Computed properties of Cd2Al3GaTe8 (C2)

Cd2Al3GaTe8 was built from MgGa2Te4 (I-4; itself a constructed crystal) by replacing 75% of the Ga by Al in an ordered pattern, then replacing Mg by Cd.

How was it computed?
Structure relaxed by r2SCAN in the program VASP. Also run on that structure: the hybrid HSE06 (VASP). Relaxed separately: PBEsol (GPAW).

Computing times, on virtual CPUs of a shared Intel Xeon server
Method | k-points | One run
r2SCAN (VASP) | 4×4×3 | not given
r2SCAN (GPAW) | 4×4×3 | 13 min on 8 CPUs
PBEsol (GPAW) | 4×4×3 | 3.6 min on 2 CPUs
LAK (VASP) | 4×4×3 | not given
TASK (GPAW) | 4×4×3 | 3.1 min on 6 CPUs
PBEsol0 (VASP) | 2×2×2 | not given
HSE06 (VASP) | 2×2×2 | not given
One run is the wall time to compute the 14-atom cell from scratch, at fixed geometry with those k-points, plus any analysis of its bands, orbitals and charges, which differs between methods.

Spin-orbit coupling is left out of the properties listed below, though the crystal holds Te.

Where are the atoms?
{"space_group": "C2 (No. 5)", "abc_angstrom": [8.823, 11.872, 8.827], "angles": [90, 90.01, 90], "sites": [["Cd", "4c", 0.2501, 0.2501, 0.2495], ["Al", "4c", 0.25, 0.7499, 0.2498], ["Ga", "2a", 0, 0.9999, 0], ["Al", "2b", 0, 0.4999, 0.5], ["Te", "4c", 0.0148, 0.3866, 0.7567], ["Te", "4c", 0.0147, 0.8865, 0.2574], ["Te", "4c", 0.2423, 0.6134, 0.0147], ["Te", "4c", 0.2434, 0.1136, 0.5147]]}

What does the calculation predict?
Method | Band gap (eV) | Formation energy (eV/atom) | Volume per atom (Å³) | Harmonic-mean electron mass (m_e)
r2SCAN | 1.95 | −0.553 | 33.02 | 0.500
HSE06 | 2.41 | n/a | n/a | n/a
PBEsol | 1.39 | −0.383 | 31.55 | 0.393

In r2SCAN the gap is indirect; the valence edge is mainly Te p; the conduction edge is mainly Ga s and Te p.

What is known of its stability?
At 0 K, the machine-learned potential PET-OMAD-S finds no imaginary vibration at the zone centre.